Relaxed point defects in InGa3O6 (Cm)

Each is one defect in a periodic cell, named by the atoms that it adds and removes. Nearby atoms may have rearranged, and its site needn't be the most stable one. Unless it was free, the lattice is the bulk crystal's, which may come from another functional.

One O vacancy (Ga27In9O53, charge +2), loosely relaxed in r2SCAN:
89
Lattice="0 9.5228 0 7.513 4.7614 -6.91 -9.7071 0 -5.7591" pbc="T T T"
Ga 0.025 9.601 -11.272
O -3.682 4.751 -10.883
O -3.647 7.91 -10.92
O -3.646 11.121 -10.899
O 0.11 7.876 -10.484
O 0.111 11.235 -10.423
Ga 2.135 4.771 -9.86
Ga 2.005 7.942 -9.77
Ga 1.985 11.192 -9.812
Ga -3.656 6.403 -9.559
Ga -3.674 3.098 -9.533
Ga -3.624 9.518 -9.453
O -1.731 9.521 -9.186
O -1.842 6.263 -9.04
O -1.876 12.753 -9.004
O 1.616 6.283 -8.81
Ga -0.916 7.845 -8.813
O 1.62 9.549 -8.785
Ga -0.896 11.201 -8.803
O 1.619 12.822 -8.785
Ga -6.718 3.107 -8.383
Ga -6.709 6.376 -8.407
O -4.074 7.95 -8.412
Ga -6.597 9.491 -8.41
O -4.152 11.061 -8.381
O -3.914 4.756 -8.242
Ga -1.986 4.757 -7.907
O 5.566 6.348 -7.528
O 5.554 9.532 -7.54
O 5.578 12.69 -7.53
In 7.059 4.761 -7.12
O -0.181 7.865 -7.139
In 7.025 7.936 -7.125
In 7.054 11.123 -7.115
O -0.186 11.181 -7.116
In 1.327 3.156 -6.692
In 1.336 6.377 -6.706
O -6.044 6.499 -6.657
O -6.036 9.353 -6.651
In 1.267 9.531 -6.716
O -6.088 2.988 -6.608
O -0.757 4.743 -6.545
O 2.666 4.766 -6.365
O 2.721 7.955 -6.417
O 2.718 11.104 -6.397
In -4.222 7.929 -6.328
In -4.306 11.074 -6.29
In -4.59 4.754 -6.171
O -3.072 3.228 -5.988
O -3.031 6.248 -6.017
O -2.936 9.53 -6.016
O -8.776 1.578 -5.574
O -8.818 4.762 -5.554
O -8.735 7.966 -5.592
Ga -6.953 7.856 -5.47
Ga 4.153 4.75 -5.362
Ga 4.181 7.938 -5.401
Ga 4.178 11.089 -5.384
Ga -7.087 1.994 -5.182
Ga -1.437 3.282 -5.126
Ga -1.423 6.226 -5.122
Ga -1.531 9.526 -4.902
O 0.337 9.518 -4.786
O 0.432 3.139 -4.733
O 0.437 6.369 -4.748
O -5.469 1.446 -4.424
O -5.548 4.761 -4.356
O -5.41 8.017 -4.408
O 4.084 6.336 -4.261
O 4.107 9.508 -4.309
O 4.078 3.173 -4.247
O -1.647 1.665 -3.955
O -1.653 7.853 -3.967
O -1.614 4.756 -3.858
Ga 0.32 1.585 -3.336
Ga 0.333 4.751 -3.256
Ga 0.311 7.92 -3.344
O 2.189 7.955 -3.039
O 2.202 11.04 -3.006
O 2.236 4.743 -2.929
O -3.509 9.526 -2.697
O -3.633 3.169 -2.637
O -3.645 6.367 -2.637
Ga -2.668 1.614 -2.295
Ga -2.757 4.773 -2.277
O 0.037 6.354 -2.25
Ga -2.667 7.909 -2.296
O -0.115 9.515 -2.311
O 0.058 3.154 -2.24

One Ga vacancy (Ga26In9O54, charge -3), loosely relaxed in r2SCAN:
89
Lattice="0 9.5228 0 7.513 4.7614 -6.91 -9.7071 0 -5.7591" pbc="T T T"
O -3.578 4.76 -10.925
O -3.568 7.941 -10.908
O -3.567 11.099 -10.907
O -0.117 8.001 -10.559
O -0.115 11.048 -10.559
O -0.032 4.763 -10.493
Ga 1.997 7.953 -9.915
Ga 1.997 11.097 -9.914
Ga -3.579 3.166 -9.392
Ga -3.578 6.364 -9.392
Ga -3.512 9.527 -9.356
O -1.753 6.352 -8.988
O -1.753 12.694 -8.987
O -1.671 9.524 -8.936
Ga -0.765 4.762 -8.79
O 1.598 9.525 -8.791
Ga -0.705 7.888 -8.651
Ga -0.702 11.159 -8.651
O 1.001 6.899 -8.622
O 1.001 12.153 -8.622
Ga -6.644 3.181 -8.467
Ga -6.643 6.339 -8.466
O -4.032 4.765 -8.428
O -4.049 7.948 -8.395
Ga -6.637 9.522 -8.408
O -4.049 11.106 -8.394
O 5.568 6.355 -7.547
O 5.531 9.521 -7.513
O 5.569 12.685 -7.547
O -0.105 4.761 -7.085
In 7.081 4.761 -7.105
In 7.056 7.914 -7.14
In 7.057 11.13 -7.14
O -5.884 3.201 -6.838
O -5.883 6.323 -6.838
In 1.321 3.175 -6.652
In 1.32 6.35 -6.653
O -0.461 8.127 -6.735
O -5.927 9.523 -6.733
In 1.393 9.523 -6.682
O -0.457 10.91 -6.737
O 2.733 4.764 -6.38
O 2.758 7.917 -6.359
O 2.758 11.131 -6.36
In -4.465 1.594 -6.267
In -4.456 4.763 -6.334
In -4.463 7.933 -6.267
O -3.059 3.196 -5.955
O -3.06 6.331 -5.952
O -3.113 9.525 -5.919
O -8.788 4.762 -5.813
O -8.75 1.588 -5.66
O -8.75 7.936 -5.66
Ga -1.312 9.522 -5.518
Ga 4.278 4.764 -5.445
Ga 4.273 7.948 -5.37
Ga 4.274 11.1 -5.372
Ga -1.56 3.124 -4.974
Ga -1.554 6.397 -4.982
O 0.326 3.218 -4.771
O 0.329 6.295 -4.77
Ga -7.392 4.762 -4.679
O 0.484 9.52 -4.69
Ga -7.325 1.582 -4.533
Ga -7.325 7.944 -4.534
O -5.497 1.868 -4.417
O -5.496 4.758 -4.401
O -5.498 7.651 -4.421
O 4.132 3.183 -4.337
O 4.132 6.342 -4.335
O 4.126 9.524 -4.298
O -1.63 1.535 -3.95
O -1.626 7.984 -3.953
O -1.704 4.761 -3.885
Ga 0.29 1.541 -3.328
Ga 0.292 4.762 -3.319
Ga 0.292 7.982 -3.327
O 2.188 4.76 -3.101
O 2.205 7.931 -3.057
O 2.203 11.112 -3.058
O -3.647 3.143 -2.564
O -3.646 6.377 -2.565
O -3.702 9.517 -2.462
Ga -2.745 1.497 -2.325
O -0.046 3.16 -2.302
O -0.045 6.365 -2.302
Ga -2.738 8.019 -2.329
Ga -2.78 4.76 -2.247
O -0.013 9.524 -2.236

One Ga vacancy (Ga26In9O54, charge -2, atomic moments summing to 0.9 μB), loosely relaxed in r2SCAN:
89
Lattice="0 9.5228 0 7.513 4.7614 -6.91 -9.7071 0 -5.7591" pbc="T T T"
O -3.574 4.756 -10.912
O -3.559 7.93 -10.895
O -3.558 11.101 -10.891
O -0.061 7.989 -10.577
O -0.065 11.059 -10.579
O -0.009 4.762 -10.514
Ga 2.03 7.948 -10.024
Ga 2.034 11.099 -10.025
Ga -3.565 3.151 -9.403
Ga -3.565 6.381 -9.406
Ga -3.522 9.531 -9.363
O -1.714 6.38 -9.006
O -1.668 9.521 -8.99
O -1.714 12.66 -9.009
Ga -0.824 4.758 -8.847
Ga -0.698 7.925 -8.662
O 1.439 9.536 -8.738
Ga -0.694 11.113 -8.669
O 1.107 7.091 -8.583
O 1.11 11.961 -8.587
Ga -6.676 3.174 -8.453
Ga -6.677 6.35 -8.453
O -3.953 4.766 -8.429
O -4.016 7.954 -8.385
Ga -6.669 9.523 -8.406
O -4.022 11.104 -8.384
O 5.556 6.374 -7.534
O 5.528 9.522 -7.483
O 5.557 12.666 -7.532
O 0.058 4.755 -7.259
In 7.05 4.762 -7.094
In 7.051 7.915 -7.146
In 7.053 11.128 -7.146
O -5.896 3.212 -6.83
O -5.893 6.314 -6.833
O -0.481 8.127 -6.762
O -0.475 10.911 -6.766
O -5.934 9.523 -6.742
In 1.351 3.17 -6.626
In 1.35 6.344 -6.632
In 1.395 9.518 -6.608
In -4.441 4.763 -6.371
In -4.455 1.592 -6.291
O 2.753 4.759 -6.347
In -4.454 7.937 -6.292
O 2.76 7.921 -6.334
O 2.761 11.119 -6.334
O -3.062 3.2 -5.955
O -3.068 6.329 -5.947
O -3.112 9.526 -5.896
O -8.795 4.761 -5.806
O -8.768 1.586 -5.667
O -8.767 7.938 -5.671
Ga -1.315 9.519 -5.615
Ga 4.271 4.761 -5.378
Ga 4.285 7.945 -5.362
Ga 4.286 11.098 -5.362
Ga -1.602 3.129 -4.923
Ga -1.602 6.397 -4.922
O 0.285 3.249 -4.803
O 0.285 6.266 -4.807
Ga -7.396 4.762 -4.697
O 0.42 9.52 -4.683
Ga -7.32 1.57 -4.585
Ga -7.321 7.954 -4.588
O -5.49 1.838 -4.45
O -5.491 7.683 -4.452
O -5.47 4.76 -4.376
O 4.141 3.17 -4.304
O 4.141 6.352 -4.303
O 4.126 9.521 -4.285
O -1.657 1.573 -3.885
O -1.724 4.761 -3.853
O -1.655 7.953 -3.886
Ga 0.252 1.538 -3.299
Ga 0.298 4.761 -3.34
Ga 0.252 7.988 -3.295
O 2.196 4.762 -3.135
O 2.173 7.937 -3.067
O 2.174 11.108 -3.066
O -3.673 3.17 -2.542
O -3.669 6.358 -2.546
O -3.753 9.523 -2.406
Ga -2.779 1.502 -2.297
O -0.015 3.177 -2.303
O -0.018 6.349 -2.305
Ga -2.775 8.026 -2.295
Ga -2.759 4.764 -2.221
O -0.023 9.526 -2.215

One In vacancy (Ga27In8O54, charge -3), loosely relaxed in r2SCAN:
89
Lattice="0 9.5228 0 7.513 4.7614 -6.91 -9.7071 0 -5.7591" pbc="T T T"
O -3.533 4.761 -10.885
O -3.513 7.935 -10.933
O -3.524 11.105 -10.931
O 0.158 4.747 -10.433
O 0.128 7.916 -10.366
O 0.11 11.128 -10.374
Ga 2.089 4.748 -9.82
Ga 2.056 7.88 -9.772
Ga 2.049 11.082 -9.836
Ga -3.668 3.248 -9.558
Ga -3.672 6.291 -9.563
Ga -3.647 9.521 -9.548
O -1.764 6.316 -9.201
O -1.742 9.513 -9.22
O -1.769 12.722 -9.2
Ga -0.902 4.758 -8.795
O 1.682 6.303 -8.76
O 1.781 9.495 -8.767
O 1.806 12.677 -8.778
Ga -0.998 7.906 -8.733
Ga -1.017 11.127 -8.739
Ga -6.6 3.193 -8.611
O -3.85 7.926 -8.456
O -3.843 11.127 -8.455
O -3.97 4.773 -8.402
O -0.139 4.716 -7.153
O 5.078 6.453 -7.152
O 5.195 9.497 -7.218
O 5.052 12.577 -7.156
O -0.198 7.901 -7.113
O -0.182 11.111 -7.137
O -5.86 6.384 -6.956
In 7.205 7.721 -6.988
O -5.811 9.539 -6.964
In 7.188 11.289 -6.977
O -5.847 3.173 -6.937
In 1.303 3.166 -6.662
In 1.224 9.501 -6.655
In 1.283 6.312 -6.631
In -4.431 1.604 -6.428
In -4.494 4.784 -6.387
In -4.438 7.942 -6.433
O 2.705 4.747 -6.326
O 2.589 7.938 -6.3
O 2.588 11.07 -6.291
Ga 4.527 4.772 -5.96
O -8.452 1.673 -5.857
O -3.076 3.21 -5.934
O -3.074 6.352 -5.895
O -8.504 7.867 -5.853
O -3.059 9.527 -5.922
Ga 4.344 7.909 -5.767
Ga 4.326 11.152 -5.728
O -8.825 4.757 -5.564
Ga -1.659 3.194 -4.852
Ga -1.675 6.351 -4.783
Ga -1.668 9.516 -4.8
O 0.215 3.168 -4.692
O 0.192 6.225 -4.713
O 0.2 9.507 -4.697
Ga -7.249 1.579 -4.61
Ga -7.262 7.94 -4.641
Ga -7.374 4.753 -4.516
O -5.382 1.59 -4.401
O 4.144 3.139 -4.431
O -5.495 4.79 -4.439
O 4.138 6.409 -4.437
O -5.397 7.939 -4.432
O 4.166 9.53 -4.436
O -1.781 1.617 -3.805
O -1.769 4.747 -3.727
O -1.756 7.933 -3.724
Ga 0.232 1.609 -3.181
Ga 0.232 4.811 -3.245
O 2.087 7.979 -3.056
O 2.119 11.133 -3.071
O 2.108 4.782 -3.001
Ga 0.2 8.113 -3.013
Ga 3.086 6.387 -2.87
Ga 3.088 9.55 -2.853
O -3.588 6.315 -2.601
O -3.588 3.111 -2.546
O -3.561 9.524 -2.52
O -0.277 3.206 -2.154
O -0.257 6.41 -2.152
Ga -2.671 1.556 -2.07
Ga -2.84 4.717 -2.054
O -0.381 9.668 -2.141
Ga -2.839 7.904 -2.045

One In vacancy (Ga27In8O54, charge -2, atomic moments summing to 0.9 μB), loosely relaxed in r2SCAN:
89
Lattice="0 9.5228 0 7.513 4.7614 -6.91 -9.7071 0 -5.7591" pbc="T T T"
O -3.502 7.936 -10.926
O -3.512 11.108 -10.925
O -3.512 4.771 -10.811
O 0.149 4.748 -10.4
O 0.139 7.922 -10.362
O 0.122 11.121 -10.364
Ga 2.086 4.745 -9.78
Ga 2.079 7.868 -9.76
Ga 2.066 11.083 -9.825
Ga -3.662 6.424 -9.551
Ga -3.656 3.106 -9.547
Ga -3.646 9.519 -9.544
O -1.778 6.34 -9.173
O -1.747 9.514 -9.207
O -1.779 12.7 -9.175
Ga -0.931 4.76 -8.782
O 1.784 9.49 -8.773
O 1.787 12.672 -8.765
O 1.668 6.304 -8.748
Ga -0.958 7.921 -8.732
Ga -0.976 11.113 -8.735
O -3.997 4.764 -8.564
O -3.896 7.96 -8.441
O -3.892 11.09 -8.441
O 5.236 9.491 -7.214
O -0.17 4.719 -7.14
O 5.107 6.408 -7.122
O -0.196 7.914 -7.098
O -0.182 11.102 -7.117
O 5.075 12.607 -7.129
O -5.805 3.201 -6.995
O -5.815 6.356 -7.015
In 7.217 7.753 -6.995
In 7.205 11.273 -6.987
O -5.836 9.542 -6.947
In 1.285 3.163 -6.656
In 1.242 9.502 -6.653
In 1.261 6.321 -6.625
In -4.449 1.597 -6.399
In -4.484 4.785 -6.406
In -4.459 7.951 -6.406
O 2.66 4.75 -6.305
O 2.598 7.932 -6.31
O 2.598 11.077 -6.302
O -3.073 3.218 -5.984
Ga 4.456 4.78 -5.9
O -3.075 6.345 -5.95
O -3.069 9.527 -5.929
O -8.479 1.659 -5.817
O -8.527 7.889 -5.809
Ga 4.349 7.925 -5.794
Ga 4.331 11.146 -5.75
O -8.799 4.761 -5.562
Ga -1.665 3.196 -4.875
Ga -1.689 6.353 -4.809
Ga -1.665 9.519 -4.821
O 0.211 3.175 -4.691
O 0.182 6.246 -4.707
O 0.206 9.506 -4.699
Ga -7.265 1.571 -4.576
Ga -7.276 7.943 -4.602
O 4.168 3.159 -4.462
Ga -7.348 4.754 -4.513
O -5.471 4.796 -4.452
O 4.157 6.393 -4.467
O 4.174 9.527 -4.454
O -5.392 1.599 -4.391
O -5.405 7.932 -4.42
O -1.789 1.62 -3.83
O -1.786 4.749 -3.752
O -1.774 7.932 -3.749
Ga 0.215 4.809 -3.258
Ga 0.23 1.605 -3.201
O 2.089 7.978 -3.058
Ga 0.191 8.104 -3.056
O 2.124 11.136 -3.078
O 2.099 4.784 -3.029
Ga 3.093 3.201 -2.887
Ga 3.07 6.385 -2.901
Ga 3.094 9.55 -2.852
O -3.575 6.317 -2.566
O -3.567 3.09 -2.506
O -3.562 9.52 -2.497
O -0.283 3.202 -2.16
O -0.265 6.412 -2.157
O -0.4 9.664 -2.162
Ga -2.624 1.526 -2.06
Ga -2.82 4.709 -2.056
Ga -2.812 7.909 -2.034

One interstitial O atom (Ga27In9O55, charge -2), relaxed in r2SCAN:
91
Lattice="0 9.5228 0 7.513 4.7614 -6.91 -9.7071 0 -5.7591" pbc="T T T"
O -3.514 8.028 -11.013
Ga -0.198 9.501 -10.974
O -3.506 10.973 -11.018
O -3.668 4.743 -10.775
O 0.065 4.747 -10.576
O -0.006 7.719 -10.414
O -0.011 11.284 -10.415
Ga 1.908 7.756 -9.783
Ga 1.906 11.255 -9.786
Ga -3.462 9.504 -9.583
Ga -3.613 3.23 -9.265
Ga -3.615 6.256 -9.262
O -1.519 9.501 -9.243
O -1.738 6.282 -8.97
O -1.735 12.725 -8.979
Ga -0.742 4.742 -8.88
O 2.044 6.113 -8.873
O 2.004 12.9 -8.878
Ga -6.637 9.506 -8.498
Ga -0.991 7.88 -8.387
O -3.717 7.978 -8.391
O -3.709 11.033 -8.392
Ga -0.99 11.127 -8.393
O -4.059 4.743 -8.201
O 0.861 8.138 -8.037
O 0.858 10.858 -8.037
O 5.637 6.42 -7.65
O 5.638 12.582 -7.641
O 0.046 4.745 -7.25
In 6.903 4.743 -7.094
O -5.918 9.506 -6.853
In 1.564 6.301 -6.843
In 1.558 12.7 -6.842
O -6.118 3.096 -6.698
O -6.113 6.386 -6.701
In 1.558 9.501 -6.56
O -1.305 7.934 -6.542
O -1.304 11.088 -6.546
In -4.446 1.583 -6.395
In -4.445 7.905 -6.393
O 2.916 7.913 -6.353
O 2.916 11.091 -6.357
O 2.896 4.738 -6.268
In -4.746 4.744 -6.148
O -8.82 1.531 -5.75
O -8.817 7.959 -5.75
O -3.328 3.249 -5.728
O -3.324 6.24 -5.728
O -8.732 4.74 -5.558
O -3.371 9.506 -5.569
Ga -1.554 9.514 -5.472
Ga -1.553 3.018 -5.266
Ga -1.551 6.475 -5.268
Ga 4.341 7.88 -5.269
Ga 4.35 11.132 -5.285
O 0.39 3.165 -4.992
O 0.393 6.32 -4.995
O 0.303 9.503 -4.855
Ga 4.008 4.738 -4.841
Ga -7.346 1.576 -4.743
Ga -7.351 7.914 -4.732
O -5.488 1.554 -4.479
O -5.49 7.927 -4.48
O 4.236 9.507 -4.253
O 4.224 3.029 -4.096
O -1.533 4.744 -4.094
O 4.219 6.449 -4.091
O -5.703 4.744 -3.888
O -1.569 1.734 -3.843
O -1.56 7.737 -3.831
Ga 0.419 4.743 -3.735
O 2.406 4.739 -3.387
Ga 0.289 7.992 -3.4
Ga 0.281 11.013 -3.398
O 2.194 7.99 -3.253
Ga -5.245 9.504 -3.239
O 2.187 11.018 -3.25
O -3.389 9.496 -2.798
O -3.702 3.219 -2.596
Ga -2.678 4.746 -2.572
O -3.707 6.271 -2.588
Ga 2.514 3.121 -2.411
O 0.526 3.222 -2.358
O 0.536 6.263 -2.359
Ga 2.524 6.361 -2.418
Ga -2.754 1.62 -2.344
Ga -2.74 7.857 -2.34
O -0.016 9.502 -2.278
O -1.697 4.746 -1.032
In -0.405 3.184 -0.331
In -0.394 6.301 -0.333

One interstitial O atom (Ga27In9O55, charge -1, atomic moments summing to 0.9 μB), loosely relaxed in r2SCAN:
91
Lattice="0 9.5228 0 7.513 4.7614 -6.91 -9.7071 0 -5.7591" pbc="T T T"
O -3.573 4.775 -10.91
O -3.576 7.934 -10.915
O -3.575 11.082 -10.919
O 0.002 4.702 -10.586
O 0 11.174 -10.575
O 0.001 7.926 -10.543
Ga 2.006 7.928 -10.044
Ga 2.001 4.674 -9.939
Ga 1.988 11.201 -9.927
Ga -3.518 6.32 -9.378
Ga -3.518 9.538 -9.395
Ga -3.499 3.174 -9.335
O -1.657 6.331 -9.025
O -1.655 9.519 -9.044
O -1.635 12.691 -9.019
O 1.456 12.709 -8.736
Ga -0.698 4.76 -8.628
Ga -0.729 11.092 -8.603
O 1.084 5.654 -8.524
Ga -0.827 7.926 -8.523
O 1.067 10.259 -8.491
O -3.949 4.752 -8.356
O -3.927 7.934 -8.397
O -3.934 11.109 -8.365
Ga -6.678 3.174 -8.341
Ga -6.709 6.339 -8.328
O 1.126 7.954 -8.311
Ga -6.709 9.531 -8.33
O 5.543 6.334 -7.69
O 5.542 9.533 -7.7
O 5.55 12.696 -7.644
In 6.984 4.765 -7.207
In 6.955 7.936 -7.191
In 6.982 11.104 -7.211
O -5.928 3.169 -6.68
O -0.549 4.586 -6.728
O -5.938 6.359 -6.679
O -5.937 9.515 -6.682
O -0.627 11.224 -6.696
In 1.407 3.168 -6.63
In 1.507 6.35 -6.608
O -0.878 7.932 -6.61
In 1.526 9.496 -6.604
In -4.442 1.593 -6.28
O 2.829 4.736 -6.335
In -4.455 4.757 -6.268
In -4.397 7.938 -6.324
O 2.877 7.919 -6.305
O 2.83 11.126 -6.338
O -3.176 3.18 -5.799
O -3.166 6.325 -5.834
O -8.83 7.935 -5.785
O -3.165 9.546 -5.83
O -8.852 1.592 -5.707
O -8.853 4.758 -5.697
Ga -1.347 3.171 -5.496
Ga -1.392 9.49 -5.358
Ga 4.266 4.749 -5.25
Ga -1.41 6.425 -5.325
Ga 4.266 11.117 -5.251
Ga 4.274 7.927 -5.183
O 0.472 6.367 -4.813
Ga -7.372 7.934 -4.763
O 0.484 9.497 -4.812
O 0.511 3.165 -4.731
Ga -7.466 1.565 -4.596
Ga -7.484 4.781 -4.566
O -5.467 7.934 -4.366
O -5.52 1.566 -4.23
O 4.158 3.171 -4.191
O -5.53 4.779 -4.212
O 4.142 6.326 -4.175
O 4.137 9.536 -4.181
O -1.579 1.573 -4.068
O -1.581 4.782 -4.08
O -1.605 7.946 -3.997
Ga 0.296 1.618 -3.384
Ga 0.294 4.739 -3.39
Ga 0.311 7.943 -3.368
O 2.199 4.752 -3.007
O 2.217 7.934 -3.032
O 2.201 11.119 -3.007
O -3.691 3.168 -2.62
O -3.675 6.339 -2.626
O -3.67 9.526 -2.624
Ga -2.644 1.585 -2.496
Ga -2.647 4.753 -2.505
Ga -2.686 7.931 -2.422
O -0.069 3.181 -2.317
O 0.003 6.343 -2.347
O 0.007 9.539 -2.342

One interstitial Ga atom (Ga28In9O54, charge +3), loosely relaxed in r2SCAN:
91
Lattice="0 9.5228 0 7.513 4.7614 -6.91 -9.7071 0 -5.7591" pbc="T T T"
O -3.524 4.837 -10.93
O -3.532 7.918 -10.923
O -3.578 11.154 -10.934
O 0.324 4.921 -10.847
O 0.25 7.63 -10.753
Ga -0.264 9.426 -10.817
O -0.042 11.203 -10.201
Ga 2.092 7.963 -9.98
Ga 2.133 14.179 -9.98
Ga 1.989 11.042 -9.755
Ga -3.531 3.288 -9.651
Ga -3.511 9.556 -9.694
Ga -0.223 6.204 -9.645
Ga -3.673 6.396 -9.587
O -1.574 9.38 -9.239
O -1.709 3.522 -9.06
O 1.456 6.25 -8.812
O -1.819 6.373 -8.824
O 1.492 9.412 -8.804
O 1.722 12.723 -8.795
Ga -6.619 3.163 -8.56
Ga -6.603 9.536 -8.551
Ga -1.266 11.267 -8.596
O -3.345 11.12 -8.456
O -3.752 8.026 -8.367
O -3.927 4.803 -8.339
Ga -1.893 8.124 -7.789
Ga -2.109 4.733 -7.605
O 5.414 6.237 -7.367
O 5.399 9.362 -7.332
O 5.396 12.678 -7.348
In 7.18 7.879 -7.095
In 7.062 11.064 -7.076
O -5.857 6.402 -6.982
O -0.327 11.182 -7.02
O -5.8 9.714 -6.865
O -5.869 2.951 -6.845
O -0.398 7.846 -6.778
In 1.268 3.19 -6.724
In 1.199 9.532 -6.709
O -0.541 4.817 -6.589
In 1.274 6.369 -6.601
In -4.047 11.108 -6.458
O 2.66 4.786 -6.398
O 2.646 7.971 -6.393
O 2.645 11.107 -6.373
In -4.562 7.923 -6.315
O -2.906 3.405 -6.187
In -4.762 4.767 -6.217
O -2.961 6.264 -6.177
O -2.792 9.304 -6.225
O -8.621 1.549 -5.826
Ga 4.35 4.905 -5.761
Ga 4.323 8.088 -5.731
O -8.801 7.892 -5.583
Ga 4.237 11.224 -5.554
Ga -6.797 1.628 -5.488
O -8.849 4.746 -5.376
Ga -1.433 3.242 -5.054
Ga -1.453 6.286 -5.063
Ga -1.54 9.447 -4.871
O 0.412 3.135 -4.693
O 0.33 9.538 -4.718
O -5.078 1.598 -4.557
O 0.417 6.351 -4.606
Ga -7.415 7.903 -4.455
O 4.223 3.231 -4.352
O 4.158 6.417 -4.444
O -5.473 7.828 -4.42
O 4.231 9.573 -4.367
O -5.574 4.805 -4.3
O -1.758 1.612 -3.998
O -1.683 4.747 -3.868
O -1.718 7.838 -3.876
Ga 0.314 1.575 -3.359
Ga 0.296 4.739 -3.261
Ga 0.283 7.897 -3.263
O 2.187 11.103 -3.056
O 2.177 4.739 -2.967
O 2.168 7.976 -2.992
Ga 3.04 6.359 -2.862
O -3.546 9.489 -2.657
O -3.625 3.114 -2.519
O -3.635 6.263 -2.518
O -0.197 3.132 -2.256
O -0.233 9.519 -2.299
Ga -2.661 1.554 -2.247
Ga -2.71 4.697 -2.194
O -0.139 6.308 -2.189
Ga -2.772 7.862 -2.175
In -0.353 9.513 -0.221

One interstitial In atom (Ga27In10O54, charge +3), loosely relaxed in r2SCAN:
91
Lattice="0 9.5228 0 7.513 4.7614 -6.91 -9.7071 0 -5.7591" pbc="T T T"
Ga -0.211 12.695 -11.044
O -3.51 4.784 -10.926
O -3.56 7.935 -10.896
O -3.505 11.084 -10.923
O 0.21 7.933 -10.842
O 0.035 4.926 -10.364
O 0.035 10.944 -10.365
Ga 1.932 4.871 -9.816
Ga 1.928 10.994 -9.812
Ga -3.491 3.171 -9.601
Ga -3.546 6.38 -9.6
Ga -3.548 9.495 -9.602
O -1.54 12.694 -9.446
O -1.66 6.623 -9.021
Ga -0.113 7.936 -9.009
O -1.66 9.244 -9.023
O 1.477 6.556 -8.862
O 1.475 9.311 -8.861
O 2.031 12.696 -8.712
Ga 4.08 12.687 -8.743
Ga -1.214 4.857 -8.63
Ga -1.215 11.01 -8.627
O -3.365 4.776 -8.411
O -3.365 11.093 -8.407
O -4.041 7.939 -8.334
O 5.47 6.336 -7.318
In -2.226 7.937 -7.277
O 5.464 9.527 -7.313
O -0.166 4.746 -7.157
O -0.172 11.118 -7.151
In 7.08 4.77 -7.107
O -0.162 7.931 -7.108
In 7.128 7.936 -7.071
In 7.076 11.103 -7.109
O 5.044 12.673 -7.133
O -5.686 3.174 -7.04
O -5.902 6.19 -6.933
O -5.905 9.682 -6.933
In 1.24 3.171 -6.675
In 1.245 6.326 -6.613
In 1.243 9.54 -6.611
In -4.327 4.77 -6.476
In -4.328 11.102 -6.474
O 2.659 4.774 -6.339
O 2.63 7.935 -6.272
O 2.653 11.094 -6.333
In -4.977 7.937 -6.203
O -3.043 3.175 -5.925
O -3.072 6.507 -5.906
O -3.071 9.367 -5.905
O -8.739 1.562 -5.742
O -8.742 4.79 -5.738
Ga 4.321 4.702 -5.616
O -8.83 7.937 -5.566
Ga 4.332 11.185 -5.649
Ga 4.251 7.946 -5.49
Ga -1.607 3.174 -4.88
Ga -7.224 1.502 -4.81
Ga -7.224 4.842 -4.81
O 0.244 3.171 -4.733
O 0.106 6.385 -4.709
O 0.105 9.473 -4.709
Ga -1.815 6.386 -4.55
O -5.34 1.538 -4.5
O -5.341 4.803 -4.5
Ga -1.815 9.484 -4.548
O 4.215 6.307 -4.36
O 4.215 9.575 -4.364
O 4.273 3.174 -4.329
O -5.744 7.938 -4.299
O -1.762 1.634 -3.744
O -1.763 4.714 -3.743
O -1.9 7.933 -3.534
Ga 0.261 1.598 -3.275
Ga -5.293 3.17 -3.255
Ga 0.262 4.764 -3.281
Ga 0.233 7.94 -3.279
O 2.146 4.745 -3.152
O 2.156 7.938 -3.08
O 2.143 11.129 -3.148
Ga 3.056 3.175 -2.825
Ga 3.03 6.33 -2.836
Ga 3.031 9.546 -2.839
O -3.703 6.221 -2.582
O -3.698 9.635 -2.579
O -3.612 3.169 -2.485
O -0.127 3.182 -2.227
O -0.107 6.351 -2.225
O -0.111 9.53 -2.225
Ga -2.757 1.606 -2.079
Ga -2.756 4.733 -2.078
